Relaxed surfaces of Se7Ta24In (P4mm)

Miller indices refer to the conventional cell with roughly a = 6.7 Å, c = 13.2 Å. A slab's termination, or an adsorbate's site, needn't be the most stable one. Unless it was free, the lattice is the bulk crystal's, which may come from another functional.

A (001) slab (1 In, 7 Se and 24 Ta atoms), relaxed in r2SCAN+rVV10 with the first 12 atoms held:
32
Lattice="6.7034 0 0 0 6.7034 0 0 0 25.8882" pbc="T T F"
Ta 0 0 11.877
Ta 3.352 0 11.877
Ta 0 3.352 11.877
Ta 3.352 3.352 11.904
Ta 1.668 1.668 13.542
Ta 5.036 1.668 13.542
Ta 1.668 5.036 13.542
Ta 5.036 5.036 13.542
Ta 3.352 0 15.103
Ta 0 3.352 15.103
Ta 3.352 3.352 15.123
Ta 0 0 15.171
Se 1.675 1.675 7.446
Se 5.028 1.675 7.446
Se 1.675 5.028 7.446
Se 5.028 5.028 7.446
Ta 0 0 8.685
Ta 3.352 0 8.69
Ta 0 3.352 8.69
Ta 3.352 3.352 8.696
Ta 1.677 1.677 10.31
Ta 5.026 1.677 10.31
Ta 1.677 5.026 10.31
Ta 5.026 5.026 10.31
Ta 1.681 1.681 16.719
Ta 5.022 1.681 16.719
Ta 1.681 5.022 16.719
Ta 5.022 5.022 16.719
Se 3.352 0 17.916
Se 0 3.352 17.916
Se 3.352 3.352 17.99
In 0 0 18.437

A (001) slab (2 In, 14 Se and 48 Ta atoms), relaxed in r2SCAN+rVV10 with the first 24 atoms held:
64
Lattice="6.7034 0 0 0 13.4069 0 0 0 28.0673" pbc="T T F"
Ta 1.675 1.675 12.487
Ta 5.028 1.675 12.487
Ta 1.675 5.028 12.487
Ta 5.028 5.028 12.487
Ta 1.675 8.378 12.487
Ta 5.028 8.378 12.487
Ta 1.675 11.732 12.487
Ta 5.028 11.732 12.487
Ta 0 0 14.056
Ta 3.352 0 14.056
Ta 0 3.352 14.056
Ta 3.352 3.352 14.083
Ta 0 6.703 14.056
Ta 3.352 6.703 14.056
Ta 0 10.055 14.056
Ta 3.352 10.055 14.083
Ta 1.668 1.668 15.721
Ta 5.036 1.668 15.721
Ta 1.668 5.036 15.721
Ta 5.036 5.036 15.721
Ta 1.668 8.371 15.721
Ta 5.036 8.371 15.721
Ta 1.668 11.739 15.721
Ta 5.036 11.739 15.721
In 0 0 7.657
Se 1.683 1.684 9.61
Se 5.021 1.684 9.61
Se 1.674 5.031 9.621
Se 5.029 5.031 9.621
Se 1.674 8.376 9.621
Se 5.029 8.376 9.621
Se 1.683 11.723 9.61
Se 5.021 11.723 9.61
Ta 0 0 10.873
Ta 3.352 0 10.867
Ta 0 3.349 10.868
Ta 3.352 3.366 10.896
Ta 0 6.703 10.85
Ta 3.352 6.703 10.868
Ta 3.352 10.041 10.896
Ta 0 10.058 10.868
Ta 0 0 17.343
Ta 3.352 0 17.279
Ta 0 3.348 17.284
Ta 3.352 3.349 17.316
Ta 3.352 6.703 17.29
Ta 0 10.058 17.284
Ta 3.352 10.058 17.316
Ta 0 6.703 17.368
Ta 1.658 1.625 18.865
Ta 5.046 1.625 18.865
Ta 1.679 4.988 18.914
Ta 5.024 4.988 18.914
Ta 1.679 8.419 18.914
Ta 5.024 8.419 18.914
Ta 1.658 11.782 18.865
Ta 5.046 11.782 18.865
Se 3.352 0 20.124
Se 0 3.247 20.106
Se 3.352 6.703 20.09
Se 0 10.16 20.106
Se 3.352 3.31 20.157
Se 3.352 10.097 20.157
In 0 6.703 20.6
